Relaxed crystal structures

SrCaPd10H (Cmmm), relaxed in r2SCAN+rVV10:
{"group": "Cmmm", "cell": {"a": 5.294, "b": 9.429, "c": 8.787}, "sites": [["Sr", "2a", 0, 0, 0], ["Ca", "2d", 0, 0, 0.5], ["Pd", "4i", 0, 0.3154, 0], ["Pd", "4j", 0, 0.3469, 0.5], ["Pd", "4l", 0, 0.5, 0.2421], ["Pd", "8m", 0.25, 0.25, 0.2577], ["H", "2b", 0.5, 0, 0]]}

CaPdSb (Pnma), relaxed in r2SCAN+rVV10:
{"group": "Pnma", "cell": {"a": 7.337, "b": 4.619, "c": 7.904}, "sites": [["Ca", "4c", 0.0051, 0.25, 0.7032], ["Pd", "4c", 0.3161, 0.25, 0.4199], ["Sb", "4c", 0.2003, 0.25, 0.0935]]}

CaPdN (P4/mmm), relaxed in r2SCAN+rVV10:
{"group": "P4/mmm", "cell": {"a": 3.522, "c": 3.88}, "sites": [["Ca", "1d", 0.5, 0.5, 0.5], ["Pd", "1a", 0, 0, 0], ["N", "1b", 0, 0, 0.5]]}

SrPdN (P4/mmm), relaxed in r2SCAN+rVV10:
{"group": "P4/mmm", "cell": {"a": 3.797, "c": 3.863}, "sites": [["Sr", "1d", 0.5, 0.5, 0.5], ["Pd", "1a", 0, 0, 0], ["N", "1b", 0, 0, 0.5]]}

SrPdN (P42/mmc), relaxed in r2SCAN+rVV10:
{"group": "P4_2/mmc", "cell": {"a": 3.857, "c": 7.455}, "sites": [["Sr", "2e", 0, 0, 0.25], ["Pd", "2b", 0.5, 0.5, 0], ["N", "2c", 0, 0.5, 0]]}

CaPdN (P4/mmm), relaxed in r2SCAN:
{"group": "P4/mmm", "cell": {"a": 3.543, "c": 3.885}, "sites": [["Ca", "1d", 0.5, 0.5, 0.5], ["Pd", "1a", 0, 0, 0], ["N", "1b", 0, 0, 0.5]]}

SrCaPd2N2 (Pmmm), relaxed in r2SCAN+rVV10:
{"group": "Pmmm", "cell": {"a": 7.325, "b": 3.657, "c": 3.87}, "sites": [["Ca", "1g", 0, 0.5, 0.5], ["Sr", "1h", 0.5, 0.5, 0.5], ["Pd", "2i", 0.2336, 0, 0], ["N", "2j", 0.2349, 0, 0.5]]}

NaCa3Pd4N4 (P4/mmm), relaxed in r2SCAN+rVV10:
{"group": "P4/mmm", "cell": {"a": 7.077, "c": 3.825}, "sites": [["Na", "1b", 0, 0, 0.5], ["Ca", "1d", 0.5, 0.5, 0.5], ["Ca", "2e", 0, 0.5, 0.5], ["Pd", "4j", 0.2512, 0.2512, 0], ["N", "4k", 0.2517, 0.2517, 0.5]]}

NaPdN (P4/mmm), relaxed in r2SCAN+rVV10:
{"group": "P4/mmm", "cell": {"a": 3.54, "c": 3.713}, "sites": [["Na", "1d", 0.5, 0.5, 0.5], ["Pd", "1a", 0, 0, 0], ["N", "1b", 0, 0, 0.5]]}

Ca3LaPd4N4 (P4/mmm), relaxed in r2SCAN+rVV10:
{"group": "P4/mmm", "cell": {"a": 7.077, "c": 3.95}, "sites": [["La", "1b", 0, 0, 0.5], ["Ca", "1d", 0.5, 0.5, 0.5], ["Ca", "2e", 0, 0.5, 0.5], ["Pd", "4j", 0.261, 0.261, 0], ["N", "4k", 0.2504, 0.2504, 0.5]]}

CaPd5 (P6/mmm), relaxed in r2SCAN+rVV10:
{"group": "P6/mmm", "cell": {"a": 5.272, "c": 4.4}, "sites": [["Ca", "1a", 0, 0, 0], ["Pd", "2c", "1/3", "2/3", 0], ["Pd", "3g", 0.5, 0, 0.5]]}

CaPdN (P4/nmm), relaxed in r2SCAN+rVV10:
{"group": "P4/nmm", "origin": 2, "cell": {"a": 3.461, "c": 7.725}, "sites": [["Ca", "2c", 0.25, 0.25, 0.6563], ["Pd", "2c", 0.25, 0.25, 0.0875], ["N", "2c", 0.25, 0.25, 0.3415]]}

CaPdN (P4/mmm), relaxed in r2SCAN+rVV10:
{"group": "P4/mmm", "cell": {"a": 3.597, "c": 7.987}, "sites": [["Ca", "1c", 0.5, 0.5, 0], ["Ca", "1d", 0.5, 0.5, 0.5], ["Pd", "2g", 0, 0, 0.3286], ["N", "2g", 0, 0, 0.079]]}
